Relaxed point defects in MgZn3O4 (Pmc21)

Each is one defect in a periodic cell, named by the atoms that it adds and removes. Nearby atoms may have rearranged, and its site needn't be the most stable one. Unless it was free, the lattice is the bulk crystal's, which may come from another functional.

Zn in place of one O atom (Mg24O95Zn73, charge +3, atomic moments summing to 0.7 μB), relaxed in r2SCAN+rVV10:
192
Lattice="0 0 -10.3342 9.7194 0 -5.1671 0 -22.3957 0" pbc="T T T"
Zn 9.672 -9.233 -15.456
O 6.491 -20.55 -13.562
O 8.082 -6.543 -13.565
O 6.478 -3.725 -13.587
O 9.714 -3.741 -13.585
O 8.103 -0.944 -13.572
O 8.132 -17.709 -13.519
O 6.518 -14.912 -13.466
O 9.709 -9.358 -13.486
O 6.475 -9.34 -13.495
O 8.104 -12.134 -13.43
Zn 8.089 -4.649 -12.978
Mg 6.482 -1.866 -12.973
Mg 8.104 -21.49 -12.947
Zn 6.503 -18.716 -12.938
Zn 4.927 -15.936 -12.893
Zn 8.114 -15.893 -12.883
Zn 8.069 -10.227 -12.852
Zn 6.47 -7.432 -12.918
Zn 9.699 -7.394 -12.939
Zn 6.465 -13.066 -12.813
Zn 4.869 -10.214 -12.829
Zn 9.501 -13.103 -12.596
Zn 1.616 -11.884 -11.055
O 1.623 -21.459 -10.972
O 4.868 -21.461 -10.975
O 8.109 -21.465 -10.975
O 6.506 -18.684 -10.96
O 1.618 -10.042 -10.98
O 6.48 -7.486 -10.951
O 3.256 -7.425 -10.952
O 4.864 -4.651 -11.006
O 8.097 -4.669 -11.002
O 1.618 -4.649 -11.007
O 3.243 -1.843 -11
O 6.486 -1.842 -11.003
O 3.25 -18.672 -10.942
O 1.622 -15.871 -10.863
O 4.954 -15.904 -10.917
O 8.14 -15.843 -10.922
O 4.835 -10.295 -10.863
O 8.085 -10.287 -10.891
O 3.126 -13.112 -10.756
O 6.458 -13.061 -10.844
Mg 3.247 -20.565 -10.365
Mg 6.491 -20.567 -10.366
Zn 3.338 -15.106 -10.384
Zn 1.617 -6.481 -10.376
Zn 4.886 -6.476 -10.361
Zn 8.098 -6.503 -10.371
Zn 3.242 -3.707 -10.397
Zn 6.484 -3.703 -10.398
Zn 9.717 -3.717 -10.398
Mg 1.622 -0.946 -10.376
Mg 4.864 -0.947 -10.378
Mg 8.107 -0.949 -10.377
Zn 1.619 -17.811 -10.328
Zn 4.891 -17.814 -10.336
Zn 8.108 -17.763 -10.341
Zn 6.53 -14.941 -10.267
Zn 6.467 -9.307 -10.291
Zn 9.666 -9.279 -10.314
Zn 3.282 -9.233 -10.289
Zn 4.829 -12.134 -10.241
Zn 8.04 -12.089 -10.19
Zn 1.623 -13.514 -9.145
O 0.004 -20.561 -8.393
O 3.242 -20.559 -8.393
O 6.475 -20.551 -8.394
O 1.623 -17.76 -8.354
O 4.839 -17.711 -8.359
O 8.085 -17.744 -8.367
O 3.124 -14.836 -8.352
O 9.659 -9.292 -8.355
O 1.617 -6.558 -8.403
O 4.87 -6.544 -8.393
O 8.081 -6.529 -8.403
O 3.237 -3.741 -8.417
O 6.474 -3.724 -8.42
O 9.714 -3.73 -8.419
O 1.621 -0.948 -8.402
O 4.858 -0.944 -8.404
O 8.1 -0.939 -8.404
O 6.439 -14.91 -8.299
O 0.113 -14.835 -8.349
O 4.856 -12.135 -8.266
O 3.242 -9.357 -8.318
O 6.482 -9.343 -8.325
O 9.703 -14.976 -8.224
O 8.107 -12.125 -8.227
Mg 1.623 -21.491 -7.778
Mg 4.861 -21.489 -7.78
Mg 8.097 -21.482 -7.781
Zn 3.249 -18.737 -7.753
Zn 6.465 -18.718 -7.767
Zn 9.701 -18.723 -7.756
Zn 3.254 -7.393 -7.765
Zn 6.483 -7.433 -7.754
Zn 1.615 -4.655 -7.816
Zn 4.861 -4.648 -7.814
Zn 8.09 -4.641 -7.815
Mg 0.001 -1.877 -7.806
Mg 3.241 -1.877 -7.805
Mg 6.479 -1.865 -7.806
Zn 0.001 -18.741 -7.75
Zn 4.843 -15.896 -7.725
Zn 8.027 -15.932 -7.725
Zn 9.661 -13.129 -7.697
Zn 4.884 -10.226 -7.687
Zn 8.089 -10.217 -7.665
Zn 9.695 -7.382 -7.747
Zn 1.617 -16.004 -7.627
Zn 6.498 -13.064 -7.647
Zn 1.616 -9.992 -7.585
Zn 3.466 -13.109 -7.427
O 1.623 -21.463 -5.805
O 4.856 -21.466 -5.807
O 8.097 -21.46 -5.809
O 0.004 -18.676 -5.776
O 3.239 -18.676 -5.779
O 6.46 -18.681 -5.79
O 9.708 -18.673 -5.775
O 4.815 -15.841 -5.762
O 0.004 -7.471 -5.809
O 3.238 -7.471 -5.805
O 6.477 -7.488 -5.787
O 9.697 -7.424 -5.783
O 1.617 -4.672 -5.839
O 4.857 -4.67 -5.837
O 8.087 -4.646 -5.839
O 0.004 -1.853 -5.835
O 3.24 -1.854 -5.834
O 6.477 -1.84 -5.836
O 1.618 -15.875 -5.693
O 8.006 -15.9 -5.747
O 6.503 -13.059 -5.677
O 1.619 -10.29 -5.684
O 4.874 -10.291 -5.725
O 8.124 -10.296 -5.698
O 0.003 -13.066 -5.545
O 3.236 -13.066 -5.545
Mg 0.004 -20.563 -5.19
Mg 3.243 -20.563 -5.191
Mg 6.474 -20.566 -5.2
Mg 9.718 -20.566 -5.198
Zn 4.854 -17.761 -5.181
Zn 8.074 -17.809 -5.159
Zn 9.626 -15.105 -5.212
Zn 1.621 -6.503 -5.198
Zn 4.865 -6.503 -5.201
Zn 8.066 -6.47 -5.199
Zn 3.236 -3.718 -5.231
Zn 6.468 -3.699 -5.232
Zn 9.712 -3.707 -5.231
Mg 1.621 -0.949 -5.209
Mg 4.856 -0.948 -5.208
Mg 8.1 -0.946 -5.211
Zn 1.622 -17.804 -5.136
Zn 6.425 -14.939 -5.101
Zn 8.134 -12.133 -5.071
Zn 3.293 -9.283 -5.149
Zn 6.49 -9.309 -5.128
Zn 0.012 -14.999 -5.025
Zn 3.223 -15 -5.027
Zn 1.618 -12.096 -4.959
Zn 4.92 -12.091 -5.018
O 3.236 -3.731 -3.251
O 0 -20.555 -3.22
O 3.246 -20.555 -3.22
O 1.619 -17.759 -3.165
O 4.876 -17.749 -3.203
O 3.295 -9.296 -3.189
O 1.614 -6.547 -3.227
O 4.871 -6.531 -3.233
O 1.622 -0.94 -3.235
O 4.861 -0.939 -3.234
O 3.254 -14.975 -3.058
O 4.854 -12.124 -3.056
O 1.62 -12.099 -2.921
Zn 1.616 -10.021 -2.662
Zn 1.614 -4.644 -2.651
Mg 1.623 -21.482 -2.612
Mg 4.868 -21.481 -2.613
Zn 3.256 -18.724 -2.588
Zn 3.253 -7.383 -2.583
Zn 4.859 -4.641 -2.65
Mg 0.001 -1.868 -2.638
Mg 3.241 -1.868 -2.636
Zn 1.619 -15.949 -2.52
Zn 3.3 -13.128 -2.528
O 0.001 -1.843 -0.667
O 0.11 -13.114 -0.425
